Relaxed structures: Pna21 BeSiN2(010) on P-4m2 HgCdTe2(100) [zincblende (110)]

4 cells of BeSiN2(010) on 3 of HgCdTe2(100), with [001] along [010]; the film is strained by −1.1% and −1.4% in the plane and +0.6% along its normal. The learned potential PET-MAD placed the film on the substrate, for up to three pairs of terminations. DFT then relaxed up to 6 Å on each side of the interface, with the rest of the substrate held and the rest of the film rigid, and the same atoms of each slab alone.

The interface (Be48Cd15Hg15N96Si48Te30), relaxed in r2SCAN+rVV10:
252
Lattice="4.6089 0 0 0 19.6655 0 0 0 53.76" pbc="T T F"
Te 0.003 1.51 7.114
Te 0.003 8.066 7.114
Te 0.003 14.621 7.114
Cd 2.307 2.846 7.934
Cd 2.307 9.401 7.934
Cd 2.307 15.956 7.934
Hg 0.003 0.12 9.537
Hg 0.003 6.675 9.537
Hg 0.003 13.23 9.537
Te 2.305 4.975 9.705
Te 2.305 11.53 9.705
Te 2.305 18.086 9.705
Te 0 1.646 11.959
Cd 2.304 3.278 11.959
Te 0 8.201 11.959
Cd 2.304 9.833 11.959
Te 0 14.756 11.959
Cd 2.304 16.388 11.959
Hg 0 0 14.264
Te 2.304 4.909 14.264
Hg 0 6.555 14.264
Te 2.304 11.464 14.264
Hg 0 13.11 14.264
Te 2.304 18.02 14.264
Te 0 1.646 16.568
Cd 2.304 3.278 16.568
Te 0 8.201 16.568
Cd 2.304 9.833 16.568
Te 0 14.756 16.568
Cd 2.304 16.388 16.568
Hg 0 0 18.872
Te 2.304 4.909 18.872
Hg 0 6.555 18.872
Te 2.304 11.464 18.872
Hg 0 13.11 18.872
Te 2.304 18.02 18.872
Te 0 1.646 21.177
Cd 2.304 3.278 21.177
Te 0 8.201 21.177
Cd 2.304 9.833 21.177
Te 0 14.756 21.177
Cd 2.304 16.388 21.177
Hg 0 0 23.481
Te 2.304 4.909 23.481
Hg 0 6.555 23.481
Te 2.304 11.464 23.481
Hg 0 13.11 23.481
Te 2.304 18.02 23.481
Te 0.017 15.009 25.547
Cd 2.09 3.168 25.691
Te 4.427 1.512 25.829
Te 0.01 8.311 25.801
Cd 2.315 16.55 25.89
Cd 2.348 9.976 25.984
Hg 4.135 6.006 27.328
Hg 0.377 13.138 27.49
Hg 0.24 19.167 27.703
Te 1.847 4.645 27.992
Te 2.638 11.846 28.184
Te 2.516 17.776 28.383
N 2.874 14.786 30.716
N 2.916 0.065 30.774
N 0.568 1.707 30.839
N 2.934 4.979 30.845
N 2.882 9.795 30.815
N 0.537 11.476 30.827
N 0.532 16.434 30.819
N 0.574 6.625 30.86
Si 2.206 11.296 30.868
Si 2.2 16.277 30.862
Be 4.471 0.205 31.02
Si 2.201 1.5 31.034
Be 4.49 5.121 31.022
Be 4.438 9.987 31.013
Be 4.432 14.936 30.975
Si 2.206 6.416 31.075
N 2.827 12.334 32.128
Be 2.259 13.973 32.098
N 2.833 17.269 32.148
N 2.86 2.537 32.213
Si 4.596 2.563 32.218
Be 2.293 4.164 32.205
Si 4.588 7.479 32.239
Be 2.275 9.079 32.194
Si 4.567 12.363 32.17
N 0.511 13.999 32.219
Si 4.573 17.286 32.185
N 0.531 18.925 32.243
Be 2.277 18.887 32.165
N 0.55 4.183 32.269
N 2.855 7.441 32.257
N 0.531 9.09 32.28
N 0.505 16.473 33.644
N 2.842 0.049 33.693
Si 4.579 0.08 33.687
N 0.521 1.722 33.66
Be 2.268 1.706 33.717
N 2.847 4.966 33.716
Si 4.581 5.008 33.706
N 0.524 6.639 33.681
Be 2.269 6.633 33.733
N 2.836 9.892 33.709
Si 4.57 9.934 33.696
N 0.503 11.569 33.651
Be 2.252 11.551 33.661
N 2.833 14.794 33.674
Si 4.57 14.825 33.663
Be 2.254 16.448 33.662
N 2.828 2.524 35.138
Be 4.573 2.529 35.126
N 0.538 4.187 35.116
Si 2.275 4.157 35.128
N 2.827 7.448 35.146
Be 4.571 7.458 35.131
N 0.533 9.115 35.115
Si 2.269 9.085 35.121
N 2.819 12.36 35.129
Be 4.567 12.37 35.109
N 0.532 14.034 35.097
Si 2.271 13.996 35.105
N 2.821 17.27 35.126
Be 4.569 17.268 35.11
N 0.537 18.942 35.106
Si 2.275 18.902 35.117
N 2.824 0.069 36.543
N 2.824 4.985 36.543
N 2.824 9.902 36.543
N 2.824 14.818 36.543
Be 4.57 0.072 36.56
N 0.534 1.743 36.581
Si 2.271 1.699 36.562
Be 4.57 4.989 36.56
Si 2.271 6.615 36.562
N 0.534 6.66 36.581
Be 4.57 9.905 36.56
Si 2.271 11.531 36.562
N 0.534 11.576 36.581
Be 4.57 14.822 36.56
Si 2.271 16.448 36.562
N 0.534 16.492 36.581
N 2.839 2.504 37.988
Si 4.575 2.548 38.007
N 0.518 4.178 38.024
Be 2.264 4.174 38.009
N 2.839 7.42 37.988
Si 4.575 7.464 38.007
N 0.518 9.095 38.024
Be 2.264 9.091 38.009
N 2.839 12.337 37.988
Si 4.575 12.381 38.007
N 0.518 14.011 38.024
Be 2.264 14.007 38.009
N 2.839 17.253 37.988
Si 4.575 17.297 38.007
N 0.518 18.927 38.024
Be 2.264 18.923 38.009
Si 4.575 0.09 39.449
N 0.517 1.719 39.432
Be 2.264 1.717 39.449
Si 4.575 5.006 39.449
N 0.517 6.636 39.432
Be 2.264 6.633 39.449
Si 4.575 9.922 39.449
Be 2.264 11.549 39.449
N 0.517 11.552 39.432
Si 4.575 14.839 39.449
N 0.517 16.469 39.432
Be 2.264 16.466 39.449
N 2.838 0.046 39.467
N 2.838 4.962 39.467
N 2.838 9.878 39.467
N 2.838 14.795 39.467
N 2.824 2.527 40.913
Be 4.571 2.531 40.895
N 0.534 4.201 40.876
Si 2.271 4.157 40.894
N 2.824 7.444 40.913
Be 4.571 7.447 40.895
N 0.534 9.117 40.876
Si 2.271 9.074 40.894
N 2.824 12.36 40.913
Be 4.571 12.363 40.895
N 0.534 14.034 40.876
Si 2.271 13.99 40.894
N 2.824 17.276 40.913
Be 4.571 17.28 40.895
Si 2.271 18.906 40.894
N 0.534 18.95 40.876
N 2.824 0.069 42.319
Be 4.57 0.072 42.335
N 0.537 1.737 42.349
Si 2.271 1.699 42.337
N 2.824 4.985 42.319
Be 4.57 4.989 42.335
Si 2.271 6.615 42.337
N 0.537 6.654 42.349
N 2.824 9.902 42.319
Be 4.57 9.905 42.335
Si 2.271 11.531 42.337
N 0.537 11.57 42.349
N 2.824 14.818 42.319
Be 4.57 14.822 42.335
Si 2.271 16.448 42.337
N 0.537 16.486 42.349
Be 2.262 4.168 43.735
Be 2.262 9.085 43.735
Be 2.262 14.001 43.735
Be 2.262 18.917 43.735
N 2.844 2.506 43.754
Si 4.577 2.547 43.764
N 0.515 4.184 43.789
N 2.844 7.422 43.754
Si 4.577 7.463 43.764
N 0.515 9.101 43.789
N 2.844 12.338 43.754
Si 4.577 12.379 43.764
N 0.515 14.017 43.789
N 2.844 17.255 43.754
Si 4.577 17.296 43.764
N 0.515 18.933 43.789
N 2.849 0.054 45.248
Si 4.584 0.092 45.242
N 0.526 1.718 45.202
N 2.849 4.97 45.248
Si 4.584 5.008 45.242
N 0.526 6.634 45.202
N 2.849 9.886 45.248
Si 4.584 9.925 45.242
N 0.526 11.551 45.202
N 2.849 14.803 45.248
Si 4.584 14.841 45.242
N 0.526 16.467 45.202
Be 2.277 1.679 45.294
Be 2.277 6.595 45.294
Be 2.277 11.512 45.294
Be 2.277 16.428 45.294
Si 2.189 3.916 46.419
Si 2.189 8.832 46.419
Si 2.189 13.748 46.419
Si 2.189 18.665 46.419
Be 4.454 2.651 46.455
Be 4.454 7.567 46.455
Be 4.454 12.484 46.455
Be 4.454 17.4 46.455
N 0.559 4.143 46.605
N 0.559 9.06 46.605
N 0.559 13.976 46.605
N 0.559 18.893 46.605
N 2.9 2.476 46.675
N 2.9 7.393 46.675
N 2.9 12.309 46.675
N 2.9 17.226 46.675
